Relaxed crystal structures

MgSn2O3 (Pnma), relaxed in r2SCAN:
{"group": "Pnma", "cell": {"a": 6.3, "b": 3.623, "c": 16.471}, "sites": [["Mg", "4c", 0.2209, 0.25, 0.1681], ["Sn", "4c", 0.2676, 0.25, 0.5037], ["Sn", "4c", 0.3572, 0.25, 0.8322], ["O", "4c", 0.04, 0.25, 0.2671], ["O", "4c", 0.0881, 0.25, 0.0516], ["O", "4c", 0.1776, 0.25, 0.635]]}

KSnSbO3 (P213), relaxed in r2SCAN:
{"group": "P2_13", "cell": {"a": 8.255}, "sites": [["K", "4a", 0.2458, 0.2458, 0.2458], ["Sn", "4a", 0.0088, 0.0088, 0.0088], ["Sb", "4a", 0.5096, 0.5096, 0.5096], ["O", "12b", 0.9849, 0.0063, 0.2569]]}

NaSnSbO3 (P213), relaxed in r2SCAN:
{"group": "P2_13", "cell": {"a": 7.829}, "sites": [["Na", "4a", 0.2128, 0.2128, 0.2128], ["Sn", "4a", -0.0267, -0.0267, -0.0267], ["Sb", "4a", 0.5205, 0.5205, 0.5205], ["O", "12b", 0.9656, -0.0521, 0.2379]]}

CsKSn2O3 (R-3m), relaxed in r2SCAN:
{"group": "R-3m", "cell": {"a": 6.079, "c": 16.055}, "sites": [["K", "3a", 0, 0, 0], ["Cs", "3b", 0, 0, 0.5], ["Sn", "6c", 0, 0, 0.268], ["O", "9e", 0.5, 0, 0]]}

CsKSn2O3 (R32), relaxed in r2SCAN:
{"group": "R32", "cell": {"a": 6.067, "c": 16.135}, "sites": [["K", "3a", 0, 0, 0], ["Cs", "3b", 0, 0, 0.5], ["Sn", "6c", 0, 0, 0.2691], ["O", "9d", 0.4553, 0, 0]]}

CsNaSn2O3 (R32), relaxed in r2SCAN:
{"group": "R32", "cell": {"a": 5.813, "c": 16.813}, "sites": [["Na", "3a", 0, 0, 0], ["Cs", "3b", 0, 0, 0.5], ["Sn", "6c", 0, 0, 0.2727], ["O", "9d", 0.3909, 0, 0]]}

CsTlSn2O3 (P213), relaxed in r2SCAN:
{"group": "P2_13", "cell": {"a": 9.005}, "sites": [["Tl", "4a", 0.2328, 0.2328, 0.2328], ["Cs", "4a", 0.7606, 0.7606, 0.7606], ["Sn", "4a", 0.0274, 0.0274, 0.0274], ["Sn", "4a", 0.52, 0.52, 0.52], ["O", "12b", 1.0404, 1.0208, 0.2562]]}

KTlSn2O3 (P213), relaxed in r2SCAN:
{"group": "P2_13", "cell": {"a": 8.454}, "sites": [["Tl", "4a", 0.2429, 0.2429, 0.2429], ["K", "4a", 0.74, 0.74, 0.74], ["Sn", "4a", 0.0096, 0.0096, 0.0096], ["Sn", "4a", 0.5042, 0.5042, 0.5042], ["O", "12b", -0.007, 0.0112, 0.2528]]}

RbTlSn2O3 (P213), relaxed in r2SCAN:
{"group": "P2_13", "cell": {"a": 8.676}, "sites": [["Tl", "4a", 0.2343, 0.2343, 0.2343], ["Rb", "4a", 0.7502, 0.7502, 0.7502], ["Sn", "4a", 0.0146, 0.0146, 0.0146], ["Sn", "4a", 0.5117, 0.5117, 0.5117], ["O", "12b", 0.0113, 0.0131, 0.2523]]}

CsRb4Tl3Sn8O12 (R3), relaxed in r2SCAN:
{"group": "R3", "cell": {"a": 12.419, "c": 15.368}, "sites": [["Cs", "3a", 0, 0, 0.2485], ["Tl", "9b", -0.0164, 0.5056, 0.2346], ["Rb", "3a", 0, 0, 0.7484], ["Rb", "9b", 0.6481, 0.8103, 0.0701], ["Sn", "3a", 0, 0, 0.014], ["Sn", "9b", 0.1486, 0.8026, 0.3125], ["Sn", "3a", 0, 0, 0.5173], ["Sn", "9b", 0.8154, 0.1325, 0.1415], ["O", "9b", 0.9808, 0.8521, 0.0864], ["O", "9b", 0.0845, 0.696, 0.4229], ["O", "9b", 0.7381, 0.0235, 0.2518], ["O", "9b", 0.3087, 0.5139, 0.2518]]}

KTlSn2O3 (R3), relaxed in r2SCAN:
{"group": "R3", "cell": {"a": 12.073, "c": 15.325}, "sites": [["Tl", "3a", 0, 0, 0.235], ["Tl", "9b", 0.9815, 0.4952, 0.235], ["K", "3a", 0, 0, 0.7366], ["K", "9b", 0.6358, 0.803, 0.0658], ["Sn", "3a", 0, 0, 0.0232], ["Sn", "9b", 0.1403, 0.8064, 0.3083], ["Sn", "3a", 0, 0, 0.517], ["Sn", "9b", 0.8119, 0.1288, 0.1385], ["O", "9b", 1.0077, 0.8661, 0.1032], ["O", "9b", 0.083, 0.7087, 0.4247], ["O", "9b", 0.7365, 0.0414, 0.2566], ["O", "9b", 0.3096, 0.5126, 0.2552]]}

Rb3TlSn4O6 (R3), relaxed in r2SCAN:
{"group": "R3", "cell": {"a": 12.206, "c": 7.518}, "sites": [["Tl", "3a", 0, 0, 0.47], ["Rb", "9b", 1.0012, 0.4985, 0.4947], ["Sn", "3a", 0, 0, 0.0209], ["Sn", "9b", 0.843, 0.1833, 0.6514], ["O", "9b", 0.0883, 0.166, 0.1643], ["O", "9b", 0.9186, 0.3334, 0.8246]]}
